Relaxed structures from a DFT study of the aqueous cleavage of the Si-N bond of Si(NH2)(OH)2-N(SiH3)2 (a cluster model of silicon nitride) by HF; 3 further explicit waters

They can include metastable forms and fragments. Learned potentials proposed many of the starting structures.

The reactants' complex (1 F, 17 H, 2 N, 5 O and 3 Si atoms, singlet), relaxed in B3LYP-D4 in a continuum of water:
28
pbc="F F F"
N 0.339 0.968 -1.368
Si -0.552 0.306 0.102
O -0.973 -1.192 -0.318
O 0.47 0.51 1.323
N -1.972 1.222 0.315
Si -3.526 0.543 -0.143
Si -1.888 2.808 1.06
F 2.796 -0.326 1.204
O 2.848 -0.284 -1.402
O 0.76 -3.095 -0.73
O 2.511 -2.9 1.323
H -0.183 0.819 -2.241
H 0.515 1.979 -1.302
H -0.295 -1.921 -0.49
H 1.441 0.174 1.295
H -3.537 0.174 -1.578
H -4.544 1.59 0.107
H -3.861 -0.652 0.665
H -2.914 3.686 0.453
H -0.54 3.37 0.811
H -2.123 2.741 2.524
H 2.948 -0.3 -0.411
H 1.282 -2.923 -1.529
H 3.559 0.289 -1.726
H 1.284 0.513 -1.486
H 1.415 -3.064 0.02
H 2.1 -3.128 2.171
H 2.641 -1.911 1.349

The products' complex (1 F, 17 H, 2 N, 5 O and 3 Si atoms, singlet), relaxed in B3LYP-D4 in a continuum of water:
28
pbc="F F F"
N -2.477 0.412 1.25
Si -1.344 -1.147 0.953
O -0.347 -0.525 2.137
O -1.158 -0.619 -0.606
N 0.709 1.74 -0.535
Si 1.937 1.719 0.674
Si 0.318 2.94 -1.709
F -0.343 -2.544 0.735
O -2.666 -2.073 1.369
O 0.601 -1.697 -2.396
O 2.207 -2.473 -0.28
H -2.829 0.462 2.211
H -1.974 1.287 1.072
H 0.445 -1.049 2.323
H -0.568 -1.119 -1.221
H 2.531 0.362 0.79
H 2.993 2.683 0.274
H 1.46 2.111 2.028
H -0.953 3.654 -1.405
H 1.416 3.937 -1.74
H 0.161 2.334 -3.058
H -3.295 0.412 0.634
H -2.509 -3.029 1.354
H 1.369 -2.528 0.223
H 0.316 -2.495 -2.867
H 0.064 0.938 -0.524
H 1.287 -2.007 -1.759
H 2.652 -1.687 0.074

An intermediate (1 F, 17 H, 2 N, 5 O and 3 Si atoms, singlet), relaxed in B3LYP-D4 in a continuum of water:
28
pbc="F F F"
N 0.847 0.39 -2.132
Si -0.722 -0.359 -1.154
O -1.322 -0.653 -2.686
O 0.407 -1.257 -0.326
N -1.098 1.214 -0.466
Si -2.129 2.285 -1.358
Si -0.485 1.584 1.115
F -2.026 -1.193 -0.423
O 1.864 -1.418 3.138
O 2.874 -0.692 0.678
O -0.184 -2.743 1.86
H 1.529 0.813 -1.497
H 1.349 -0.33 -2.663
H -2.174 -1.115 -2.689
H 2.024 -0.89 0.215
H -2.321 3.535 -0.586
H -1.534 2.628 -2.677
H -3.46 1.679 -1.623
H -0.847 0.534 2.1
H 0.997 1.696 1.114
H -1.052 2.878 1.565
H 0.578 1.114 -2.804
H 1.557 -0.608 3.572
H -1.037 -2.512 2.258
H 3.505 -1.346 0.343
H 2.3 -1.111 2.305
H 0.068 -1.835 0.406
H 0.493 -2.285 2.418

An intermediate (1 F, 17 H, 2 N, 5 O and 3 Si atoms, singlet), relaxed in B3LYP-D4 in a continuum of water:
28
pbc="F F F"
N 2.247 1.306 2.023
Si 1.041 0.278 0.894
O 1.818 0.827 -0.441
O -0.214 1.068 1.575
N -0.072 -0.994 -0.142
Si 0.864 -1.843 -1.428
Si -1.006 -2.15 0.872
F 1.667 -1.045 1.646
O -1.78 0.491 -1.571
O 0.282 1.803 -2.368
O -2.743 0.935 0.751
H 2.157 2.311 1.846
H 2.07 1.165 3.023
H 1.271 1.188 -1.203
H -1.163 0.988 1.274
H 1 -0.96 -2.599
H 2.175 -2.257 -0.893
H 0.08 -3.046 -1.803
H -2.255 -2.475 0.15
H -0.187 -3.37 1.04
H -1.302 -1.541 2.182
H 3.23 1.066 1.86
H -0.592 1.325 -2.126
H -2.274 -0.032 -2.218
H 0.117 2.744 -2.211
H -0.795 -0.403 -0.712
H -3.142 1.815 0.813
H -2.495 0.804 -0.235

An intermediate (1 F, 17 H, 2 N, 5 O and 3 Si atoms, singlet), relaxed in B3LYP-D4 in a continuum of water:
28
pbc="F F F"
N 2.16 1.403 2.149
Si 1.015 0.311 1.016
O 1.334 1.327 -0.238
O -0.257 0.354 1.949
N 0.035 -1.089 -0.277
Si 1.106 -1.94 -1.421
Si -0.961 -2.14 0.779
F 2.129 -0.897 1.179
O -2.179 0.568 -1.458
O 0.131 1.263 -2.684
O -2.438 1.449 1.067
H 1.767 2.342 2.268
H 2.248 1.003 3.088
H 0.895 1.262 -1.121
H -1.58 1.042 1.434
H 2.216 -1.059 -1.832
H 1.624 -3.143 -0.732
H 0.321 -2.348 -2.61
H -2.243 -1.494 1.106
H -1.258 -3.367 -0.013
H -0.192 -2.556 1.966
H 3.11 1.523 1.784
H -0.798 1.105 -2.39
H -2.981 0.102 -1.736
H 0.133 2.15 -3.071
H -0.648 -0.513 -0.802
H -2.326 2.407 1.151
H -2.364 0.936 -0.55
